Relaxed surfaces of IrIn15Sb16 (I-4m2)

Miller indices refer to the conventional cell with roughly a = 9.2 Å, c = 25.9 Å. A slab's termination, or an adsorbate's site, needn't be the most stable one. Unless it was free, the lattice is the bulk crystal's, which may come from another functional.

A (100) slab (30 In, 2 Ir and 32 Sb atoms), relaxed in RPBE with the first 32 atoms held:
64
Lattice="9.4844 0 0 0 26.4855 0 0 0 21.6766" pbc="T T F"
Sb 0 1.437 9.318
Sb 4.742 1.656 9.53
In 2.323 3.252 9.496
In 7.162 3.252 9.496
Sb 0 21.498 9.51
Sb 4.742 21.6 9.49
In 2.326 23.234 9.493
In 7.159 23.234 9.493
Sb 4.742 8.255 9.572
Sb 0 8.357 9.592
In 2.417 9.991 9.59
In 7.068 9.991 9.59
Sb 0 14.899 9.552
In 2.42 16.495 9.587
In 7.065 16.495 9.587
Sb 4.742 14.68 9.764
In 0 0.013 11.912
In 4.742 0 11.912
Sb 2.32 4.886 11.912
Sb 7.165 4.886 11.912
In 4.742 6.52 11.912
In 0 6.621 11.912
Sb 2.594 11.806 11.912
Sb 6.89 11.806 11.912
In 0 13.23 11.912
Ir 4.742 13.243 11.912
Sb 2.402 18.231 11.912
Sb 7.082 18.231 11.912
In 0 19.864 11.912
In 4.742 19.965 11.912
Sb 2.36 24.83 11.912
Sb 7.124 24.83 11.912
Sb 2.35 4.705 6.933
Sb 7.135 4.705 6.933
Sb 2.348 11.241 6.942
Sb 7.137 11.241 6.942
Sb 2.402 17.842 6.964
Sb 7.083 17.842 6.964
Sb 2.008 24.889 7.077
Sb 7.476 24.889 7.077
Ir 0 26.441 7.259
In 4.742 25.971 7.643
In 0 6.141 7.738
In 4.742 6.079 7.696
In 4.742 12.595 7.724
In 0 12.694 7.736
In 0 19.23 7.733
In 4.742 19.312 7.744
In 2.433 9.47 13.645
In 7.051 9.47 13.645
In 2.284 16.029 13.738
In 7.2 16.029 13.738
In 2.368 2.711 13.781
In 7.116 2.711 13.781
In 2.364 22.642 13.765
In 7.121 22.642 13.765
Sb 4.742 14.496 14.129
Sb 0 8.135 14.425
Sb 0 1.287 14.545
Sb 4.742 7.981 14.469
Sb 0 21.203 14.53
Sb 4.742 21.228 14.547
Sb 4.742 1.299 14.552
Sb 0 14.533 14.557

A (100) slab (30 In, 2 Ir and 32 Sb atoms), relaxed in RPBE with the first 32 atoms held:
64
Lattice="9.4844 0 0 0 26.4855 0 0 0 21.6766" pbc="T T F"
Sb 2.35 4.705 5.683
Sb 7.135 4.705 5.683
Sb 2.348 11.241 5.692
Sb 7.137 11.241 5.692
Sb 2.402 17.842 5.714
Sb 7.083 17.842 5.714
Sb 2.008 24.889 5.827
Sb 7.476 24.889 5.827
Ir 0 26.441 6.009
In 4.742 6.079 6.446
In 4.742 25.971 6.393
In 0 6.141 6.488
In 4.742 12.595 6.474
In 0 12.694 6.486
In 0 19.23 6.483
In 4.742 19.312 6.494
Sb 0 1.437 8.068
In 2.323 3.252 8.246
In 7.162 3.252 8.246
Sb 4.742 21.6 8.24
In 2.326 23.234 8.243
In 7.159 23.234 8.243
Sb 4.742 1.656 8.28
Sb 4.742 8.255 8.322
Sb 0 8.357 8.342
In 2.417 9.991 8.34
In 7.068 9.991 8.34
Sb 0 14.899 8.302
In 2.42 16.495 8.337
In 7.065 16.495 8.337
Sb 0 21.498 8.26
Sb 4.742 14.68 8.514
Sb 2.337 4.96 10.628
Sb 7.148 4.96 10.628
Ir 4.742 13.094 10.56
Sb 2.371 18.254 10.642
Sb 7.113 18.254 10.642
In 0 0.032 10.664
Sb 2.519 11.781 10.65
Sb 6.965 11.781 10.65
In 4.742 19.989 10.73
Sb 2.378 24.845 10.655
Sb 7.107 24.845 10.655
In 4.742 0.071 10.752
In 4.742 6.622 10.751
In 0 6.712 10.78
In 0 13.311 10.771
In 0 19.973 10.768
In 2.365 2.797 12.508
In 7.12 2.797 12.508
In 2.421 9.517 12.468
In 7.063 9.517 12.468
In 2.308 16.05 12.468
In 7.177 16.05 12.468
In 2.372 22.699 12.548
In 7.113 22.699 12.548
Sb 4.742 14.404 12.737
Sb 0 1.354 13.27
Sb 4.742 1.407 13.348
Sb 4.742 8.051 13.308
Sb 0 8.184 13.299
Sb 4.742 21.271 13.348
Sb 0 14.622 13.381
Sb 0 21.291 13.371

A (100) slab (30 In, 2 Ir and 32 Sb atoms), relaxed in RPBE with the first 32 atoms held:
64
Lattice="9.4844 0 0 0 26.4855 0 0 0 21.6766" pbc="T T F"
Sb 0 1.287 5.881
Sb 4.742 1.299 5.875
Sb 0 14.533 5.87
Sb 0 21.203 5.897
Sb 4.742 21.228 5.88
Sb 4.742 7.981 5.958
Sb 0 8.135 6.002
Sb 4.742 14.496 6.298
In 2.368 2.711 6.645
In 7.116 2.711 6.645
In 2.284 16.029 6.688
In 7.2 16.029 6.688
In 2.364 22.642 6.662
In 7.121 22.642 6.662
In 2.433 9.47 6.782
In 7.051 9.47 6.782
In 0 0.013 8.514
In 4.742 0 8.514
Sb 2.32 4.886 8.514
Sb 7.165 4.886 8.514
In 4.742 6.52 8.514
In 0 6.621 8.514
Sb 2.594 11.806 8.514
Sb 6.89 11.806 8.514
In 0 13.23 8.514
Ir 4.742 13.243 8.514
Sb 2.402 18.231 8.514
Sb 7.082 18.231 8.514
In 0 19.864 8.514
In 4.742 19.965 8.514
Sb 2.36 24.83 8.514
Sb 7.124 24.83 8.514
Sb 4.742 14.855 10.513
Sb 4.742 8.29 10.84
Sb 0 8.395 10.82
Sb 0 14.981 10.819
Sb 4.742 1.74 10.854
In 2.422 10.057 10.946
In 7.062 10.057 10.946
Sb 0 21.53 10.901
Sb 4.742 21.617 10.936
Sb 0 1.492 11.013
In 2.319 3.355 11.048
In 7.166 3.355 11.048
In 2.4 16.629 10.961
In 7.084 16.629 10.961
In 2.329 23.291 11.008
In 7.155 23.291 11.008
In 4.742 12.783 12.577
In 0 6.236 12.73
In 0 12.807 12.67
In 4.742 6.166 12.764
In 0 19.341 12.757
In 4.742 19.393 12.751
In 4.742 26.084 12.765
Ir 0 0.055 13.107
Sb 2.01 24.998 13.375
Sb 7.474 24.998 13.375
Sb 2.381 11.418 13.511
Sb 7.104 11.418 13.511
Sb 2.348 4.807 13.584
Sb 7.137 4.807 13.584
Sb 2.392 17.947 13.573
Sb 7.092 17.947 13.573

A (100) slab with C added as an adsorbate (1 C, 30 In, 2 Ir and 32 Sb atoms), relaxed in RPBE with the first 32 atoms held:
65
Lattice="9.4844 0 0 0 26.4855 0 0 0 21.6766" pbc="T T F"
Sb 0 1.287 5.881
Sb 4.742 1.299 5.875
Sb 0 14.533 5.87
Sb 0 21.203 5.897
Sb 4.742 21.228 5.88
Sb 4.742 7.981 5.958
Sb 0 8.135 6.002
Sb 4.742 14.496 6.298
In 2.368 2.711 6.645
In 7.116 2.711 6.645
In 2.284 16.029 6.688
In 7.2 16.029 6.688
In 2.364 22.642 6.662
In 7.121 22.642 6.662
In 2.433 9.47 6.782
In 7.051 9.47 6.782
In 0 0.013 8.514
In 4.742 0 8.514
Sb 2.32 4.886 8.514
Sb 7.165 4.886 8.514
In 4.742 6.52 8.514
In 0 6.621 8.514
Sb 2.594 11.806 8.514
Sb 6.89 11.806 8.514
In 0 13.23 8.514
Ir 4.742 13.243 8.514
Sb 2.402 18.231 8.514
Sb 7.082 18.231 8.514
In 0 19.864 8.514
In 4.742 19.965 8.514
Sb 2.36 24.83 8.514
Sb 7.124 24.83 8.514
Sb 4.743 14.841 10.526
Sb 4.743 8.285 10.842
Sb 0 8.391 10.822
Sb 0.002 14.974 10.822
Sb 4.742 1.699 10.882
In 2.424 10.052 10.946
In 7.062 10.052 10.946
Sb 0 21.531 10.89
Sb 4.742 21.619 10.915
Sb 9.483 1.476 11.026
In 2.311 3.338 11.029
In 7.175 3.338 11.028
In 2.402 16.622 10.953
In 7.086 16.62 10.953
In 2.327 23.296 11.014
In 7.157 23.297 11.014
In 4.743 12.769 12.592
In 4.744 6.135 12.738
In 0 6.22 12.718
In 0 12.801 12.674
In 0 19.336 12.741
In 4.747 19.399 12.73
In 4.743 26.015 12.758
Ir 0.016 26.241 13.063
Sb 2.377 11.408 13.514
Sb 7.108 11.408 13.515
Sb 2.199 24.791 13.498
Sb 7.301 24.812 13.487
Sb 2.346 4.784 13.568
Sb 7.14 4.781 13.568
Sb 2.398 17.95 13.558
Sb 7.091 17.944 13.56
C 0.008 0.845 14.37

A (100) slab with C added as an adsorbate (1 C, 30 In, 2 Ir and 32 Sb atoms), relaxed in RPBE with the first 32 atoms held:
65
Lattice="9.4844 0 0 0 26.4855 0 0 0 21.6766" pbc="T T F"
Sb 0 1.287 5.881
Sb 4.742 1.299 5.875
Sb 0 14.533 5.87
Sb 0 21.203 5.897
Sb 4.742 21.228 5.88
Sb 4.742 7.981 5.958
Sb 0 8.135 6.002
Sb 4.742 14.496 6.298
In 2.368 2.711 6.645
In 7.116 2.711 6.645
In 2.284 16.029 6.688
In 7.2 16.029 6.688
In 2.364 22.642 6.662
In 7.121 22.642 6.662
In 2.433 9.47 6.782
In 7.051 9.47 6.782
In 0 0.013 8.514
In 4.742 0 8.514
Sb 2.32 4.886 8.514
Sb 7.165 4.886 8.514
In 4.742 6.52 8.514
In 0 6.621 8.514
Sb 2.594 11.806 8.514
Sb 6.89 11.806 8.514
In 0 13.23 8.514
Ir 4.742 13.243 8.514
Sb 2.402 18.231 8.514
Sb 7.082 18.231 8.514
In 0 19.864 8.514
In 4.742 19.965 8.514
Sb 2.36 24.83 8.514
Sb 7.124 24.83 8.514
Sb 4.75 14.855 10.515
Sb 4.736 8.292 10.838
Sb 9.478 8.392 10.822
Sb 0.006 14.979 10.82
Sb 9.439 1.606 10.921
Sb 4.697 1.73 10.865
In 2.416 10.059 10.937
In 7.058 10.059 10.938
Sb 0.015 21.538 10.915
Sb 4.874 21.576 10.903
In 2.434 23.144 10.921
In 7.112 3.372 11.029
In 2.408 16.624 10.959
In 7.092 16.627 10.961
In 2.269 3.39 11.06
In 7.236 23.395 11.076
In 4.742 12.782 12.575
In 9.459 6.233 12.725
In 0 12.803 12.671
In 4.761 19.376 12.741
Ir 8.914 26.192 12.658
In 4.725 6.17 12.757
In 0.021 19.34 12.77
In 4.92 26.098 12.75
C 0.987 25.606 13.05
Sb 2.382 11.415 13.506
Sb 7.102 11.415 13.506
Sb 2.328 4.811 13.599
Sb 7.112 4.793 13.578
Sb 2.41 17.944 13.574
Sb 7.114 17.946 13.576
Sb 2.665 24.455 13.606
Sb 7.14 24.596 13.746

A (100) slab (30 In, 2 Ir and 32 Sb atoms), relaxed in RPBE with the first 32 atoms held:
64
Lattice="9.4844 0 0 0 26.4855 0 0 0 21.6766" pbc="T T F"
Sb 0 1.287 5.881
Sb 4.742 1.299 5.875
Sb 0 14.533 5.87
Sb 0 21.203 5.897
Sb 4.742 21.228 5.88
Sb 4.742 7.981 5.958
Sb 0 8.135 6.002
Sb 4.742 14.496 6.298
In 2.368 2.711 6.645
In 7.116 2.711 6.645
In 2.284 16.029 6.688
In 7.2 16.029 6.688
In 2.364 22.642 6.662
In 7.121 22.642 6.662
In 2.433 9.47 6.782
In 7.051 9.47 6.782
In 0 0.013 8.514
In 4.742 0 8.514
Sb 2.32 4.886 8.514
Sb 7.165 4.886 8.514
In 4.742 6.52 8.514
In 0 6.621 8.514
Sb 2.594 11.806 8.514
Sb 6.89 11.806 8.514
In 0 13.23 8.514
Ir 4.742 13.243 8.514
Sb 2.402 18.231 8.514
Sb 7.082 18.231 8.514
In 0 19.864 8.514
In 4.742 19.965 8.514
Sb 2.36 24.83 8.514
Sb 7.124 24.83 8.514
Sb 4.759 14.842 10.524
Sb 4.734 8.281 10.846
Sb 9.476 8.392 10.822
Sb 0.015 14.978 10.82
Sb 4.662 1.672 10.891
In 2.418 10.052 10.945
In 7.054 10.052 10.947
Sb 0.067 21.496 10.899
Sb 4.938 21.756 10.93
Sb 9.399 1.409 11.046
In 2.251 3.295 11.036
In 7.08 3.295 11.024
In 2.422 16.622 10.953
In 7.1 16.627 10.953
In 2.399 23.256 10.985
In 7.441 23.523 11.116
Ir 8.931 25.638 12.248
In 4.744 12.772 12.591
In 4.708 6.127 12.74
In 9.45 6.211 12.706
In 0.003 12.803 12.67
In 0.04 19.298 12.741
In 4.8 19.488 12.681
In 4.378 25.996 12.784
Sb 1.654 24.87 13.329
Sb 2.379 11.41 13.513
Sb 7.109 11.412 13.514
Sb 2.481 17.979 13.535
Sb 7.098 17.961 13.548
Sb 2.306 4.775 13.561
Sb 7.108 4.769 13.553
Sb 7.069 25.182 13.862

A (114) slab (30 In, 2 Ir and 32 Sb atoms), relaxed in RPBE with the first 32 atoms held:
64
Lattice="13.413 0 0 6.7065 18.8489 0 0 0 21.7626" pbc="T T F"
Sb 11.894 4.461 9.348
Sb 4.994 9.183 9.532
In 3.353 2.136 9.605
In 10.06 2.155 9.624
Sb 5.022 4.496 9.62
In 3.287 6.818 9.571
In 10.126 6.815 9.574
Sb 11.758 9.213 9.646
In 10.06 11.57 9.615
In 16.766 11.57 9.615
Sb 11.758 13.926 9.584
Sb 18.435 18.643 9.609
Sb 4.994 13.957 9.697
In 10.126 16.325 9.655
In 16.7 16.322 9.658
Sb 11.894 18.679 9.881
Sb 8.225 1.85 11.926
In 13.411 4.477 11.882
Sb 8.419 6.745 11.939
In 6.707 9.113 11.899
Sb 1.684 2.121 11.965
In 6.709 4.383 11.975
Sb 15.068 6.859 11.97
In 13.413 9.255 12.042
Sb 8.361 11.509 11.97
Sb 15.126 11.622 12.002
In 13.415 13.985 11.966
Sb 8.391 16.246 11.975
Sb 14.932 16.518 12.015
In 6.707 18.608 11.97
Ir 13.413 18.608 11.97
In 6.704 13.89 12.059
Sb 8.677 2.147 7.025
Sb 8.695 6.877 6.997
Sb 15.415 11.476 7.002
Sb 8.658 11.651 7.04
Sb 15.393 16.257 7.048
Sb 15.052 6.476 7.146
Sb 8.735 16.379 7.06
Sb 1.646 2.549 7.18
Ir 13.452 4.504 7.339
In 7.263 4.522 7.814
In 13.939 9.11 7.785
In 7.268 9.243 7.771
In 13.992 13.852 7.781
In 7.254 18.75 7.81
In 7.246 14.029 7.884
In 14.005 18.637 7.875
In 10.537 2.051 13.676
In 3.909 2.197 13.769
In 3.895 6.828 13.759
In 10.628 6.817 13.763
In 10.58 11.499 13.787
In 17.359 11.54 13.803
In 10.597 16.116 13.79
In 17.25 16.296 13.762
Sb 12.119 18.56 14.169
Sb 11.996 4.409 14.454
Sb 5.381 9.162 14.524
Sb 5.38 4.509 14.584
Sb 12.028 9.171 14.62
Sb 12.079 13.818 14.581
Sb 5.276 13.943 14.613
Sb 18.73 18.614 14.553

A (114) slab (30 In, 2 Ir and 32 Sb atoms), relaxed in RPBE with the first 32 atoms held:
64
Lattice="13.413 0 0 6.7065 18.8489 0 0 0 21.7626" pbc="T T F"
Sb 8.695 6.877 5.747
Sb 8.677 2.147 5.775
Sb 15.415 11.476 5.752
Sb 8.658 11.651 5.79
Sb 15.393 16.257 5.798
Sb 8.735 16.379 5.81
Sb 1.646 2.549 5.93
Sb 15.052 6.476 5.896
Ir 13.452 4.504 6.089
In 13.939 9.11 6.535
In 7.268 9.243 6.521
In 13.992 13.852 6.531
In 7.263 4.522 6.564
In 7.246 14.029 6.634
In 14.005 18.637 6.625
In 7.254 18.75 6.56
Sb 11.894 4.461 8.098
In 3.287 6.818 8.321
In 10.126 6.815 8.324
Sb 4.994 9.183 8.282
Sb 11.758 13.926 8.334
In 3.353 2.136 8.355
In 10.06 2.155 8.374
Sb 5.022 4.496 8.37
Sb 11.758 9.213 8.396
In 10.06 11.57 8.365
In 16.766 11.57 8.365
Sb 4.994 13.957 8.447
In 10.126 16.325 8.405
In 16.7 16.322 8.408
Sb 18.435 18.643 8.359
Sb 11.894 18.679 8.631
Sb 8.196 1.897 10.622
Sb 1.651 2.137 10.708
In 13.309 4.481 10.686
Sb 8.389 6.773 10.666
Sb 15.057 6.833 10.725
In 6.618 9.124 10.744
Sb 8.338 11.512 10.715
Sb 15.067 11.595 10.724
Sb 8.343 16.24 10.712
Sb 14.887 16.507 10.728
Ir 13.395 18.635 10.743
In 6.638 4.421 10.812
In 13.329 13.972 10.819
In 6.626 18.625 10.822
In 13.362 9.214 10.858
In 6.615 13.88 10.889
In 10.453 2.051 12.437
In 3.861 2.183 12.534
In 10.561 6.815 12.533
In 17.164 16.303 12.528
In 3.841 6.822 12.562
In 10.524 11.49 12.569
In 17.258 11.535 12.571
In 10.519 16.122 12.562
Sb 12.086 18.55 12.93
Sb 11.922 4.404 13.254
Sb 5.32 4.499 13.406
Sb 5.297 9.175 13.351
Sb 11.969 9.16 13.421
Sb 11.991 13.823 13.41
Sb 5.17 13.939 13.415
Sb 18.63 18.62 13.375

A (114) slab (30 In, 2 Ir and 32 Sb atoms), relaxed in RPBE with the first 32 atoms held:
64
Lattice="13.413 0 0 6.7065 18.8489 0 0 0 21.7626" pbc="T T F"
Sb 5.38 4.509 5.928
Sb 12.028 9.171 5.892
Sb 12.079 13.818 5.931
Sb 5.276 13.943 5.899
Sb 5.381 9.162 5.989
Sb 18.73 18.614 5.96
Sb 11.996 4.409 6.058
Sb 12.119 18.56 6.344
In 3.909 2.197 6.744
In 10.58 11.499 6.726
In 17.359 11.54 6.71
In 10.597 16.116 6.722
In 10.537 2.051 6.836
In 3.895 6.828 6.754
In 10.628 6.817 6.75
In 17.25 16.296 6.751
Sb 1.684 2.121 8.547
In 6.709 4.383 8.537
Sb 15.068 6.859 8.542
In 13.413 9.255 8.47
Sb 8.361 11.509 8.542
Sb 15.126 11.622 8.51
In 6.704 13.89 8.454
In 13.415 13.985 8.547
Sb 8.391 16.246 8.537
Sb 14.932 16.518 8.498
In 6.707 18.608 8.542
Ir 13.413 18.608 8.542
Sb 8.225 1.85 8.587
In 13.411 4.477 8.631
Sb 8.419 6.745 8.574
In 6.707 9.113 8.614
Sb 11.789 18.674 10.553
Sb 11.683 9.209 10.834
Sb 5.005 13.928 10.833
Sb 5.003 4.5 10.883
Sb 11.702 13.921 10.892
In 16.668 16.288 10.929
Sb 18.398 18.639 10.886
In 3.27 2.157 10.994
In 9.988 2.16 11.006
In 3.227 6.821 11.02
Sb 4.984 9.173 10.961
In 9.959 11.573 11.009
In 16.707 11.553 10.998
In 10.032 16.324 10.963
Sb 11.897 4.482 11.083
In 10.026 6.811 11.058
In 13.893 18.622 12.57
In 7.19 4.507 12.74
In 13.831 9.119 12.724
In 13.903 13.852 12.726
In 7.197 14.03 12.705
In 7.169 18.758 12.732
In 7.195 9.233 12.791
Ir 13.376 4.512 13.147
Sb 1.558 2.554 13.399
Sb 14.956 6.493 13.407
Sb 8.56 2.107 13.55
Sb 15.288 16.263 13.487
Sb 8.654 16.397 13.544
Sb 8.608 6.861 13.614
Sb 15.307 11.472 13.564
Sb 8.583 11.638 13.576

A (114) slab with C added as an adsorbate (1 C, 30 In, 2 Ir and 32 Sb atoms), relaxed in RPBE with the first 32 atoms held:
65
Lattice="13.413 0 0 6.7065 18.8489 0 0 0 21.7626" pbc="T T F"
Sb 5.38 4.509 5.928
Sb 12.028 9.171 5.892
Sb 12.079 13.818 5.931
Sb 5.276 13.943 5.899
Sb 5.381 9.162 5.989
Sb 18.73 18.614 5.96
Sb 11.996 4.409 6.058
Sb 12.119 18.56 6.344
In 3.909 2.197 6.744
In 10.58 11.499 6.726
In 17.359 11.54 6.71
In 10.597 16.116 6.722
In 10.537 2.051 6.836
In 3.895 6.828 6.754
In 10.628 6.817 6.75
In 17.25 16.296 6.751
Sb 1.684 2.121 8.547
In 6.709 4.383 8.537
Sb 15.068 6.859 8.542
In 13.413 9.255 8.47
Sb 8.361 11.509 8.542
Sb 15.126 11.622 8.51
In 6.704 13.89 8.454
In 13.415 13.985 8.547
Sb 8.391 16.246 8.537
Sb 14.932 16.518 8.498
In 6.707 18.608 8.542
Ir 13.413 18.608 8.542
Sb 8.225 1.85 8.587
In 13.411 4.477 8.631
Sb 8.419 6.745 8.574
In 6.707 9.113 8.614
Sb 11.783 18.664 10.545
Sb 11.703 9.198 10.847
Sb 5.004 13.926 10.822
Sb 4.98 4.504 10.879
Sb 4.968 9.157 10.948
Sb 11.71 13.896 10.883
In 16.685 16.306 10.932
Sb 18.425 18.64 10.906
In 3.261 2.154 10.992
In 10.023 2.183 11.023
In 3.185 6.825 11.038
In 9.964 11.538 11.006
In 16.713 11.559 10.994
In 10.045 16.284 10.955
Sb 11.903 4.485 11.091
In 10.049 6.776 11.053
In 13.903 18.653 12.544
In 7.175 4.5 12.726
In 13.87 9.293 12.725
In 7.194 13.907 12.688
In 13.912 13.926 12.713
In 7.211 18.503 12.747
In 7.187 9.169 12.764
Ir 13.66 4.414 13.11
Sb 1.678 2.202 13.427
Sb 14.962 6.705 13.431
Sb 8.559 2.12 13.544
Sb 15.296 16.315 13.483
Sb 8.614 6.828 13.603
Sb 8.584 11.55 13.569
Sb 15.348 11.593 13.58
Sb 8.703 16.208 13.557
C 12.522 4.397 14.374

A (114) slab with C added as an adsorbate (1 C, 30 In, 2 Ir and 32 Sb atoms), relaxed in RPBE with the first 32 atoms held:
65
Lattice="13.413 0 0 6.7065 18.8489 0 0 0 21.7626" pbc="T T F"
Sb 5.38 4.509 5.928
Sb 12.028 9.171 5.892
Sb 12.079 13.818 5.931
Sb 5.276 13.943 5.899
Sb 5.381 9.162 5.989
Sb 18.73 18.614 5.96
Sb 11.996 4.409 6.058
Sb 12.119 18.56 6.344
In 3.909 2.197 6.744
In 10.58 11.499 6.726
In 17.359 11.54 6.71
In 10.597 16.116 6.722
In 10.537 2.051 6.836
In 3.895 6.828 6.754
In 10.628 6.817 6.75
In 17.25 16.296 6.751
Sb 1.684 2.121 8.547
In 6.709 4.383 8.537
Sb 15.068 6.859 8.542
In 13.413 9.255 8.47
Sb 8.361 11.509 8.542
Sb 15.126 11.622 8.51
In 6.704 13.89 8.454
In 13.415 13.985 8.547
Sb 8.391 16.246 8.537
Sb 14.932 16.518 8.498
In 6.707 18.608 8.542
Ir 13.413 18.608 8.542
Sb 8.225 1.85 8.587
In 13.411 4.477 8.631
Sb 8.419 6.745 8.574
In 6.707 9.113 8.614
Sb 11.727 18.691 10.485
Sb 11.697 9.174 10.846
Sb 5.012 13.945 10.83
Sb 4.969 4.458 10.889
In 3.345 6.869 10.938
Sb 11.69 13.92 10.875
In 16.666 16.299 10.928
Sb 18.432 18.622 10.91
In 9.973 2.11 11.001
Sb 11.753 4.436 10.98
Sb 5.018 9.244 10.96
In 9.978 11.546 11.002
In 16.701 11.604 10.99
In 10.018 16.316 10.966
In 3.152 2.153 11.066
In 9.994 6.773 11.076
In 13.844 18.653 12.488
Ir 13.7 3.85 12.668
In 7.161 4.498 12.736
In 13.854 9.374 12.703
In 7.197 13.953 12.702
In 13.885 13.974 12.703
In 7.217 9.21 12.802
In 7.186 18.623 12.786
C 14.281 5.412 13.05
Sb 8.529 2.099 13.527
Sb 15.272 16.35 13.477
Sb 8.593 6.831 13.633
Sb 15.439 7.089 13.608
Sb 8.61 11.596 13.578
Sb 15.334 11.651 13.576
Sb 8.657 16.276 13.561
Sb 1.923 2.081 13.721

A (114) slab (30 In, 2 Ir and 32 Sb atoms), relaxed in RPBE with the first 32 atoms held:
64
Lattice="13.413 0 0 6.7065 18.8489 0 0 0 21.7626" pbc="T T F"
Sb 5.38 4.509 5.928
Sb 12.028 9.171 5.892
Sb 12.079 13.818 5.931
Sb 5.276 13.943 5.899
Sb 5.381 9.162 5.989
Sb 18.73 18.614 5.96
Sb 11.996 4.409 6.058
Sb 12.119 18.56 6.344
In 3.909 2.197 6.744
In 10.58 11.499 6.726
In 17.359 11.54 6.71
In 10.597 16.116 6.722
In 10.537 2.051 6.836
In 3.895 6.828 6.754
In 10.628 6.817 6.75
In 17.25 16.296 6.751
Sb 1.684 2.121 8.547
In 6.709 4.383 8.537
Sb 15.068 6.859 8.542
In 13.413 9.255 8.47
Sb 8.361 11.509 8.542
Sb 15.126 11.622 8.51
In 6.704 13.89 8.454
In 13.415 13.985 8.547
Sb 8.391 16.246 8.537
Sb 14.932 16.518 8.498
In 6.707 18.608 8.542
Ir 13.413 18.608 8.542
Sb 8.225 1.85 8.587
In 13.411 4.477 8.631
Sb 8.419 6.745 8.574
In 6.707 9.113 8.614
Sb 11.785 18.671 10.55
Sb 11.696 9.232 10.834
Sb 5.006 13.89 10.83
Sb 5.061 4.474 10.899
Sb 11.709 13.917 10.894
In 16.667 16.244 10.922
Sb 18.405 18.585 10.886
In 9.99 2.08 10.989
In 3.266 2.195 11.002
In 3.186 6.705 11.038
Sb 4.953 9.098 10.952
In 16.714 11.507 10.994
In 9.958 11.578 11.005
In 10.038 16.315 10.959
Sb 11.803 4.46 11.057
In 10.031 6.858 11.052
Ir 14.29 4.494 11.697
In 13.889 18.596 12.565
In 13.892 9.035 12.668
In 13.912 13.813 12.731
In 7.195 14.027 12.705
In 7.227 18.787 12.668
In 7.257 4.49 12.753
In 7.17 9.221 12.773
Sb 1.523 2.618 13.348
Sb 14.881 6.358 13.394
Sb 8.593 2.068 13.546
Sb 15.288 16.237 13.479
Sb 8.653 16.403 13.528
Sb 8.628 6.874 13.612
Sb 15.308 11.421 13.552
Sb 8.568 11.621 13.565
